Relaxed surfaces of Ti3H (P-3m1)

Miller indices refer to the conventional cell with roughly a = 3.0 Å, c = 14.2 Å. A slab's termination, or an adsorbate's site, needn't be the most stable one. Unless it was free, the lattice is the bulk crystal's, which may come from another functional.

A (0001) slab (2 H and 6 Ti atoms), relaxed in RPBE:
8
Lattice="2.9897 0 0 -1.4948 2.5891 0 0 0 28.0544" pbc="T T F"
H 1.495 0.863 7.229
Ti 0 1.726 8.222
Ti 1.495 0.863 10.498
Ti 0 1.726 12.871
Ti 1.495 0.863 15.183
Ti 0 1.726 17.556
Ti 1.495 0.863 19.832
H 0 1.726 20.825

A (0001) slab with O added as an adsorbate (6 H, 1 O and 18 Ti atoms), relaxed in RPBE with the first 15 atoms held:
25
Lattice="0 5.1783 0 -4.4845 2.5891 0 0 0 28.0544" pbc="T T F"
H -1.495 0.863 5.979
H -2.99 3.452 5.979
H 0 3.452 5.979
Ti -2.99 1.726 6.972
Ti 0 1.726 6.972
Ti -1.495 4.315 6.972
Ti -1.495 0.863 9.248
Ti -2.99 3.452 9.248
Ti 0 3.452 9.248
Ti -2.99 1.726 11.621
Ti 0 1.726 11.621
Ti -1.495 4.315 11.621
Ti -1.495 0.863 13.933
Ti -2.99 3.452 13.933
Ti 0 3.452 13.933
Ti -2.98 1.72 16.263
Ti 0 1.737 16.263
Ti -1.505 4.31 16.263
Ti -1.4 0.808 18.647
Ti -3.084 3.398 18.647
Ti 0 3.561 18.647
H -2.758 1.592 19.419
H 0 1.994 19.419
H -1.727 4.181 19.419
O 0 0 19.67

A (0001) slab (6 H and 18 Ti atoms), relaxed in RPBE with the first 15 atoms held:
24
Lattice="0 5.1783 0 -4.4845 2.5891 0 0 0 28.0544" pbc="T T F"
H -1.495 0.863 5.979
H -2.99 3.452 5.979
H 0 3.452 5.979
Ti -2.99 1.726 6.972
Ti 0 1.726 6.972
Ti -1.495 4.315 6.972
Ti -1.495 0.863 9.248
Ti -2.99 3.452 9.248
Ti 0 3.452 9.248
Ti -2.99 1.726 11.621
Ti 0 1.726 11.621
Ti -1.495 4.315 11.621
Ti -1.495 0.863 13.933
Ti -2.99 3.452 13.933
Ti 0 3.452 13.933
Ti -2.99 1.726 16.307
Ti 0 1.726 16.306
Ti -1.495 4.315 16.307
Ti -1.494 0.864 18.577
Ti -2.991 3.453 18.577
Ti 0 3.451 18.577
H -2.99 1.726 19.57
H 0 1.726 19.573
H -1.495 4.315 19.57

A (0001) slab with H2O added as an adsorbate (8 H, 1 O and 18 Ti atoms), relaxed in RPBE with the first 15 atoms held:
27
Lattice="0 5.1783 0 -4.4845 2.5891 0 0 0 28.0544" pbc="T T F"
H -1.495 0.863 5.979
H -2.99 3.452 5.979
H 0 3.452 5.979
Ti -2.99 1.726 6.972
Ti 0 1.726 6.972
Ti -1.495 4.315 6.972
Ti -1.495 0.863 9.248
Ti -2.99 3.452 9.248
Ti 0 3.452 9.248
Ti -2.99 1.726 11.621
Ti 0 1.726 11.621
Ti -1.495 4.315 11.621
Ti -1.495 0.863 13.933
Ti -2.99 3.452 13.933
Ti 0 3.452 13.933
Ti 0 1.73 16.31
Ti -1.493 4.315 16.309
Ti -2.992 6.904 16.309
Ti -1.495 0.865 18.578
Ti -2.99 3.454 18.578
Ti 0 3.454 18.586
H -2.985 1.729 19.573
H 0 1.726 19.575
H -1.5 4.318 19.573
H -0.761 3.314 23.298
O 0 3.916 23.286
H -3.724 5.903 23.298
